Relaxed crystal structures

YbCrO3 (Pnma), relaxed in r2SCAN+U:
{"group": "Pnma", "cell": {"a": 5.492, "b": 7.488, "c": 5.202}, "sites": [["Yb", "4c", 0.07, 0.25, 0.4787], ["Cr", "4a", 0, 0, 0], ["O", "4c", 0.4611, 0.25, 0.6132], ["O", "8d", 0.1979, 0.5581, 0.6932]]}

PbCr2O4 (Fd-3m), relaxed in r2SCAN+U:
{"group": "Fd-3m", "origin": 2, "cell": {"a": 8.906}, "sites": [["Pb", "8a", 0.125, 0.125, 0.125], ["Cr", "16d", 0.5, 0.5, 0.5], ["O", "32e", 0.2737, 0.2737, 0.2737]]}

Li3Cr2O5 (P-1), relaxed in r2SCAN+U:
{"group": "P-1", "cell": {"a": 5.015, "b": 5.8, "c": 6.372, "alpha": 76.94, "beta": 75.25, "gamma": 72.83}, "sites": [["Cr", "2i", 0.197, 0.0611, 0.098], ["Cr", "2i", -0.0005, 0.2593, 0.5004], ["Li", "2i", 0.5866, 0.1586, 0.3082], ["Li", "2i", 0.4151, 0.3621, 0.6941], ["Li", "2i", 0.7768, 0.457, 0.9056], ["O", "2i", 0.0646, 0.1427, 0.8126], ["O", "2i", 0.4969, 0.2219, -0.0008], ["O", "2i", 0.931, 0.3262, 0.2045], ["O", "2i", 0.2822, 0.4483, 0.4138], ["O", "2i", 0.2744, 0.9575, 0.3959]]}
